Relaxed structures from a DFT study of Ga on Si's site at the Lomer edge dislocation in Si (Fd-3m)

They can include metastable forms and reference structures, such as a clean host or a free molecule. Learned potentials proposed many of the starting structures, and made any amorphous part.

The defect in the dipole's cell (GaSi559, net moment 0.4 μB), relaxed in r2SCAN:
560
Lattice="19.118 -19.3038 -1.9265 19.1181 19.3038 1.9234 0 0 15.3992" pbc="T T T"
Si 19.201 -17.249 -0.002
Si 21.215 -15.866 -0.002
Si 17.394 -15.838 0.001
Si 15.895 -11.682 -0.002
Si 19.63 -11.738 -0.002
Si 23.471 -11.73 -0.003
Si 12.126 -11.559 -0.002
Si 25.449 -10.365 -0.003
Si 10.195 -10.293 0
Si 14.051 -10.294 -0.001
Si 17.784 -10.319 -0.002
Si 21.552 -10.343 -0.003
Si 8.27 -6.472 0
Si 12.111 -6.471 -0.001
Si 15.823 -6.307 -0.002
Si 19.53 -6.191 -0.002
Si 23.403 -6.16 -0.003
Si 27.362 -6.035 0.011
Si 31.265 -6.036 0.011
Si 10.191 -5.236 0
Si 6.488 -5.021 0
Si 13.896 -5.02 -0.001
Si 17.578 -4.812 -0.002
Si 21.397 -4.803 -0.004
Si 25.296 -4.734 -0.009
Si 33.331 -4.736 -0.009
Si 29.314 -4.584 0.011
Si 8.999 -1.242 0
Si 11.381 -1.242 0
Si 5.411 -0.763 0
Si 14.97 -0.762 -0.001
Si 1.543 -0.707 0
Si 18.841 -0.706 -0.001
Si 22.718 -0.665 -0.004
Si 35.909 -0.666 -0.005
Si 26.637 -0.541 -0.013
Si 31.994 -0.541 -0.013
Si 18.847 -18.593 1.923
Si 17.584 -14.484 1.925
Si 21.396 -14.495 1.923
Si 19.533 -13.105 1.924
Si 23.395 -13.133 1.922
Si 15.826 -12.995 1.923
Si 10.192 -9.012 1.924
Si 14.049 -9.009 1.923
Si 17.783 -8.982 1.923
Si 21.554 -8.951 1.922
Si 25.448 -8.937 1.928
Si 29.313 -8.924 1.924
Si 8.261 -7.746 1.925
Si 12.126 -7.746 1.925
Si 15.894 -7.62 1.924
Si 19.628 -7.559 1.922
Si 23.471 -7.566 1.921
Si 27.368 -7.487 1.923
Si 10.19 -3.991 1.925
Si 6.581 -3.72 1.925
Si 13.8 -3.719 1.924
Si 17.384 -3.455 1.922
Si 21.215 -3.432 1.921
Si 25.166 -3.34 1.918
Si 33.462 -3.343 1.919
Si 29.315 -3.131 1.924
Si 8.502 -2.475 1.925
Si 11.878 -2.475 1.925
Si 4.984 -2.096 1.925
Si 15.398 -2.094 1.924
Si 19.198 -2.05 1.923
Si 23.06 -2.018 1.921
Si 35.567 -2.02 1.92
Si 27.062 -1.894 1.912
Si 31.568 -1.895 1.912
Si 7.938 1.898 1.925
Si 12.444 1.898 1.925
Si 3.939 2.023 1.925
Si 16.446 2.023 1.924
Si 20.306 2.053 1.923
Si 24.098 2.101 1.927
Si 34.531 2.103 1.925
Si 27.63 2.471 1.917
Si 31.002 2.472 1.917
Si 10.191 3.115 1.924
Si 6.043 3.346 1.924
Si 14.341 3.345 1.925
Si 18.291 3.436 1.925
Si 22.118 3.463 1.928
Si 25.708 3.717 1.923
Si 32.924 3.718 1.921
Si 29.316 3.99 1.922
Si 8.258 7.488 1.924
Si 12.129 7.487 1.924
Si 16.034 7.571 1.924
Si 19.876 7.563 1.925
Si 23.611 7.62 1.923
Si 27.379 7.744 1.922
Si 10.193 8.933 1.923
Si 14.056 8.937 1.924
Si 17.953 8.957 1.924
Si 21.723 8.983 1.924
Si 25.457 9.009 1.924
Si 23.679 12.995 1.924
Si 16.105 13.141 1.924
Si 19.974 13.11 1.924
Si 18.11 14.498 1.923
Si 21.926 14.489 1.924
Si 19.199 -17.251 3.848
Si 21.213 -15.867 3.847
Si 17.389 -15.843 3.847
Si 15.894 -11.681 3.848
Si 19.631 -11.737 3.848
Si 23.468 -11.734 3.849
Si 12.126 -11.558 3.848
Si 25.445 -10.371 3.85
Si 10.195 -10.292 3.85
Si 14.051 -10.293 3.849
Si 17.783 -10.319 3.848
Si 21.552 -10.343 3.847
Si 8.27 -6.471 3.85
Si 12.111 -6.471 3.849
Si 15.823 -6.307 3.848
Si 19.531 -6.191 3.847
Si 23.4 -6.164 3.847
Si 27.354 -6.035 3.846
Si 31.274 -6.036 3.846
Si 10.191 -5.236 3.85
Si 13.896 -5.02 3.849
Si 17.579 -4.812 3.848
Si 21.397 -4.803 3.847
Si 25.292 -4.737 3.845
Si 33.335 -4.739 3.845
Si 8.999 -1.242 3.849
Si 11.381 -1.242 3.85
Si 5.409 -0.763 3.85
Si 14.971 -0.762 3.849
Si 1.539 -0.709 3.849
Si 18.845 -0.708 3.848
Si 22.723 -0.668 3.846
Si 35.903 -0.668 3.845
Si 26.668 -0.55 3.842
Si 31.963 -0.551 3.841
Si 7.543 0.548 3.849
Si 12.838 0.548 3.849
Si 3.602 0.67 3.849
Si 16.783 0.669 3.849
Si 20.662 0.71 3.848
Si 24.536 0.765 3.848
Si 34.096 0.766 3.845
Si 28.125 1.241 3.845
Si 30.508 1.241 3.845
Si 10.192 4.576 3.849
Si 6.17 4.744 3.849
Si 14.215 4.742 3.85
Si 18.109 4.807 3.849
Si 25.61 5.018 3.847
Si 33.018 5.02 3.845
Si 29.314 5.235 3.847
Si 8.23 6.04 3.849
Si 12.154 6.039 3.849
Si 16.109 6.168 3.849
Si 23.684 6.307 3.849
Si 27.395 6.47 3.848
Si 31.236 6.471 3.847
Si 17.953 10.349 3.849
Si 21.722 10.32 3.849
Si 25.454 10.293 3.848
Si 16.035 11.735 3.848
Si 19.877 11.741 3.849
Si 23.611 11.682 3.849
Si 12.139 11.816 3.849
Si 22.116 15.846 3.849
Si 18.291 15.869 3.848
Si 20.307 17.252 3.848
Si 6.487 -5.021 3.85
Si 29.314 -4.565 3.853
Si 21.924 4.816 3.851
Si 19.974 6.196 3.851
Si 14.059 10.365 3.854
Si 18.847 -18.593 5.773
Si 17.583 -14.485 5.77
Si 21.394 -14.498 5.772
Si 19.532 -13.105 5.771
Si 23.392 -13.138 5.772
Si 15.826 -12.995 5.773
Si 10.192 -9.012 5.774
Si 14.049 -9.009 5.774
Si 17.783 -8.982 5.773
Si 21.553 -8.952 5.772
Si 25.45 -8.933 5.773
Si 29.313 -8.924 5.772
Si 8.261 -7.746 5.775
Si 12.126 -7.746 5.775
Si 15.894 -7.62 5.774
Si 19.628 -7.559 5.772
Si 23.471 -7.566 5.773
Si 27.375 -7.479 5.772
Si 10.19 -3.991 5.775
Si 6.58 -3.72 5.775
Si 13.8 -3.719 5.774
Si 17.385 -3.456 5.772
Si 21.216 -3.433 5.772
Si 25.167 -3.342 5.772
Si 33.461 -3.344 5.772
Si 29.316 -3.115 5.773
Si 8.502 -2.475 5.774
Si 11.879 -2.475 5.775
Si 4.984 -2.096 5.775
Si 15.399 -2.094 5.774
Si 19.199 -2.05 5.774
Si 23.061 -2.019 5.773
Si 35.566 -2.02 5.772
Si 27.063 -1.893 5.773
Si 31.567 -1.894 5.772
Si 7.937 1.897 5.774
Si 12.445 1.897 5.774
Si 3.938 2.023 5.774
Si 16.447 2.022 5.774
Si 20.308 2.052 5.773
Si 24.107 2.094 5.773
Si 34.522 2.096 5.771
Si 27.629 2.472 5.772
Si 31.003 2.473 5.772
Si 10.191 3.114 5.774
Si 6.042 3.345 5.774
Si 14.341 3.344 5.774
Si 18.293 3.435 5.774
Si 22.123 3.458 5.775
Si 25.708 3.718 5.773
Si 32.924 3.719 5.771
Si 29.316 3.99 5.772
Si 8.257 7.486 5.775
Si 12.13 7.485 5.775
Si 16.037 7.567 5.776
Si 19.876 7.564 5.774
Si 23.612 7.62 5.774
Si 27.379 7.745 5.773
Si 10.193 8.93 5.774
Si 14.059 8.931 5.776
Si 17.953 8.958 5.774
Si 21.723 8.983 5.774
Si 25.457 9.009 5.773
Si 23.678 12.995 5.774
Si 16.108 13.137 5.773
Si 19.974 13.109 5.774
Si 18.109 14.498 5.773
Si 21.925 14.489 5.773
Si 19.201 -17.25 7.698
Si 21.215 -15.867 7.698
Si 17.393 -15.838 7.695
Si 15.895 -11.682 7.698
Si 19.63 -11.739 7.697
Si 23.468 -11.734 7.695
Si 12.126 -11.559 7.698
Si 25.445 -10.371 7.695
Si 10.195 -10.293 7.699
Si 14.051 -10.294 7.699
Si 17.783 -10.319 7.697
Si 21.552 -10.344 7.697
Si 8.27 -6.471 7.7
Si 12.112 -6.471 7.699
Si 15.823 -6.307 7.698
Si 19.531 -6.191 7.697
Si 23.4 -6.164 7.698
Si 27.354 -6.035 7.698
Si 31.273 -6.036 7.699
Si 10.191 -5.236 7.7
Si 6.487 -5.021 7.7
Si 13.896 -5.02 7.699
Si 17.579 -4.812 7.698
Si 21.397 -4.803 7.698
Si 25.292 -4.737 7.699
Si 33.335 -4.739 7.7
Si 29.314 -4.565 7.692
Si 8.999 -1.242 7.699
Si 11.381 -1.242 7.7
Si 5.409 -0.763 7.7
Si 14.971 -0.762 7.698
Si 1.539 -0.709 7.7
Si 18.845 -0.708 7.698
Si 22.723 -0.668 7.698
Si 35.903 -0.668 7.697
Si 26.667 -0.551 7.703
Si 31.963 -0.551 7.703
Si 7.543 0.548 7.699
Si 12.838 0.548 7.699
Si 3.602 0.67 7.699
Si 16.783 0.669 7.699
Si 20.662 0.71 7.699
Si 24.536 0.765 7.7
Si 34.096 0.766 7.697
Si 28.125 1.241 7.699
Si 30.508 1.241 7.699
Si 10.192 4.574 7.699
Si 6.169 4.742 7.699
Si 14.216 4.741 7.699
Si 18.111 4.804 7.699
Si 21.924 4.816 7.697
Si 25.61 5.018 7.699
Si 33.017 5.02 7.697
Si 29.314 5.234 7.697
Si 8.23 6.037 7.699
Si 12.154 6.036 7.699
Si 16.111 6.164 7.699
Si 19.975 6.196 7.698
Si 23.684 6.307 7.699
Si 27.395 6.47 7.697
Si 31.235 6.471 7.697
Si 17.953 10.348 7.699
Si 21.722 10.32 7.699
Si 25.454 10.294 7.698
Si 14.057 10.369 7.699
Si 16.036 11.735 7.699
Si 19.877 11.742 7.699
Si 23.611 11.682 7.699
Si 12.132 11.824 7.699
Si 22.116 15.845 7.698
Si 18.29 15.868 7.699
Si 20.305 17.252 7.698
Si 18.85 -18.593 9.623
Si 17.583 -14.486 9.622
Si 21.396 -14.495 9.622
Si 19.532 -13.106 9.622
Si 23.395 -13.134 9.623
Si 15.826 -12.995 9.623
Si 10.192 -9.013 9.624
Si 14.049 -9.01 9.623
Si 17.783 -8.982 9.622
Si 21.553 -8.952 9.622
Si 25.448 -8.938 9.617
Si 29.312 -8.924 9.621
Si 8.261 -7.747 9.625
Si 12.126 -7.746 9.624
Si 15.894 -7.621 9.623
Si 19.628 -7.559 9.622
Si 23.471 -7.566 9.623
Si 27.368 -7.488 9.622
Si 10.19 -3.991 9.624
Si 6.581 -3.72 9.625
Si 13.8 -3.719 9.623
Si 17.384 -3.455 9.622
Si 21.215 -3.432 9.623
Si 25.166 -3.34 9.626
Si 33.462 -3.343 9.626
Si 29.316 -3.132 9.621
Si 8.502 -2.475 9.624
Si 11.878 -2.475 9.625
Si 4.984 -2.096 9.625
Si 15.398 -2.094 9.624
Si 19.198 -2.05 9.624
Si 23.06 -2.018 9.625
Si 35.567 -2.02 9.624
Si 27.063 -1.894 9.633
Si 31.568 -1.894 9.632
Si 7.938 1.898 9.624
Si 12.445 1.897 9.624
Si 3.939 2.023 9.624
Si 16.446 2.022 9.624
Si 20.306 2.052 9.623
Si 24.098 2.101 9.62
Si 34.531 2.103 9.618
Si 27.63 2.471 9.627
Si 31.002 2.472 9.627
Si 10.191 3.114 9.624
Si 6.043 3.345 9.624
Si 14.341 3.344 9.625
Si 18.291 3.435 9.625
Si 22.118 3.462 9.622
Si 25.708 3.717 9.623
Si 32.924 3.718 9.621
Si 29.316 3.99 9.622
Si 8.257 7.485 9.623
Si 12.129 7.484 9.623
Si 16.037 7.567 9.622
Si 19.877 7.562 9.624
Si 23.612 7.62 9.624
Si 27.379 7.744 9.622
Si 10.193 8.93 9.624
Si 14.06 8.931 9.622
Si 17.954 8.957 9.624
Si 21.723 8.983 9.624
Si 25.457 9.009 9.623
Si 23.678 12.995 9.623
Si 16.108 13.137 9.624
Si 19.974 13.11 9.624
Si 18.109 14.498 9.624
Si 21.925 14.489 9.624
Si 19.201 -17.249 11.548
Si 21.215 -15.866 11.547
Si 17.391 -15.841 11.547
Si 15.895 -11.682 11.547
Si 19.631 -11.738 11.547
Si 23.471 -11.731 11.547
Si 12.126 -11.559 11.548
Si 25.449 -10.365 11.548
Si 10.195 -10.293 11.549
Si 14.051 -10.294 11.548
Si 17.784 -10.319 11.547
Si 21.552 -10.343 11.547
Si 8.27 -6.472 11.549
Si 12.111 -6.471 11.549
Si 15.823 -6.307 11.548
Si 19.53 -6.191 11.547
Si 23.403 -6.16 11.547
Si 27.362 -6.035 11.533
Si 31.265 -6.036 11.533
Si 10.191 -5.236 11.549
Si 6.488 -5.021 11.55
Si 13.896 -5.02 11.549
Si 17.578 -4.812 11.548
Si 21.397 -4.803 11.548
Si 29.314 -4.583 11.534
Si 8.999 -1.242 11.549
Si 11.38 -1.242 11.55
Si 5.411 -0.763 11.549
Si 14.97 -0.762 11.548
Si 1.543 -0.708 11.549
Si 18.842 -0.707 11.548
Si 22.718 -0.665 11.549
Si 35.909 -0.666 11.548
Si 7.544 0.548 11.549
Si 12.838 0.548 11.549
Si 3.604 0.67 11.549
Si 16.781 0.67 11.549
Si 20.658 0.71 11.549
Si 24.526 0.773 11.54
Si 34.106 0.775 11.538
Si 28.123 1.23 11.548
Si 30.51 1.23 11.548
Si 10.192 4.576 11.549
Si 6.17 4.744 11.549
Si 14.215 4.742 11.549
Si 18.109 4.807 11.549
Si 21.924 4.815 11.549
Si 25.61 5.017 11.548
Si 33.018 5.019 11.547
Si 29.314 5.234 11.547
Si 8.231 6.04 11.549
Si 12.154 6.038 11.549
Si 16.109 6.168 11.55
Si 19.975 6.195 11.549
Si 23.683 6.306 11.549
Si 27.394 6.469 11.548
Si 31.236 6.47 11.547
Si 17.953 10.348 11.549
Si 21.722 10.32 11.549
Si 25.454 10.293 11.548
Si 14.059 10.364 11.544
Si 19.877 11.741 11.549
Si 23.611 11.681 11.548
Si 12.139 11.815 11.548
Si 22.116 15.846 11.548
Si 18.291 15.869 11.549
Si 20.307 17.252 11.548
Si 25.296 -4.734 11.553
Si 33.331 -4.736 11.554
Si 26.637 -0.541 11.557
Si 31.993 -0.541 11.557
Si 16.035 11.735 11.55
Si 18.85 -18.593 13.473
Si 17.583 -14.486 13.472
Si 21.396 -14.495 13.472
Si 19.532 -13.106 13.472
Si 23.395 -13.133 13.472
Si 15.826 -12.995 13.472
Si 10.192 -9.013 13.474
Si 14.049 -9.01 13.473
Si 17.784 -8.982 13.472
Si 21.555 -8.951 13.472
Si 25.456 -8.927 13.472
Si 29.313 -8.919 13.472
Si 8.261 -7.746 13.475
Si 12.126 -7.746 13.474
Si 15.894 -7.62 13.473
Si 19.629 -7.559 13.472
Si 23.473 -7.564 13.472
Si 27.378 -7.47 13.472
Si 10.19 -3.991 13.474
Si 6.582 -3.72 13.475
Si 13.798 -3.719 13.473
Si 17.379 -3.455 13.472
Si 21.204 -3.43 13.472
Si 25.155 -3.32 13.471
Si 33.474 -3.323 13.472
Ga 29.317 -3.085 13.472
Si 8.503 -2.475 13.474
Si 11.878 -2.475 13.475
Si 4.987 -2.096 13.475
Si 15.395 -2.094 13.473
Si 19.191 -2.05 13.473
Si 23.049 -2.023 13.472
Si 35.579 -2.024 13.471
Si 27.038 -1.878 13.472
Si 31.592 -1.878 13.472
Si 7.938 1.898 13.474
Si 12.444 1.898 13.474
Si 3.94 2.024 13.474
Si 16.445 2.023 13.474
Si 20.305 2.053 13.473
Si 24.101 2.097 13.473
Si 34.528 2.099 13.471
Si 27.631 2.469 13.472
Si 31.001 2.47 13.472
Si 10.191 3.115 13.474
Si 6.043 3.346 13.474
Si 14.341 3.344 13.474
Si 18.291 3.436 13.474
Si 22.12 3.46 13.474
Si 25.709 3.715 13.473
Si 32.923 3.716 13.471
Si 29.316 3.989 13.472
Si 8.258 7.488 13.474
Si 12.129 7.487 13.474
Si 16.034 7.571 13.474
Si 19.876 7.563 13.474
Si 23.611 7.62 13.473
Si 27.379 7.744 13.472
Si 10.193 8.933 13.475
Si 14.056 8.937 13.475
Si 17.953 8.957 13.474
Si 21.723 8.983 13.474
Si 25.457 9.009 13.473
Si 23.679 12.995 13.473
Si 16.105 13.141 13.474
Si 19.974 13.11 13.473
Si 18.11 14.498 13.475
Si 21.926 14.489 13.473
Si 7.544 0.548 15.399
Si 12.837 0.548 15.399
Si 3.604 0.67 15.399
Si 16.781 0.67 15.399
Si 20.658 0.71 15.398
Si 24.526 0.774 15.406
Si 34.106 0.775 15.404
Si 28.123 1.23 15.395
Si 30.51 1.23 15.396
Si 10.192 4.576 15.399
Si 6.17 4.744 15.398
Si 14.215 4.742 15.399
Si 18.109 4.807 15.399
Si 21.924 4.815 15.399
Si 25.609 5.017 15.397
Si 33.018 5.019 15.395
Si 29.314 5.234 15.396
Si 8.231 6.04 15.399
Si 12.154 6.039 15.399
Si 16.108 6.168 15.399
Si 19.975 6.195 15.399
Si 23.683 6.307 15.398
Si 27.394 6.469 15.397
Si 31.236 6.47 15.397
Si 17.951 10.349 15.399
Si 21.721 10.32 15.398
Si 25.454 10.293 15.398
Si 14.051 10.375 15.399
Si 16.034 11.737 15.399
Si 19.876 11.742 15.399
Si 23.611 11.682 15.398
Si 12.129 11.833 15.398
Si 22.121 15.846 15.398
Si 18.301 15.871 15.398
Si 20.314 17.252 15.398
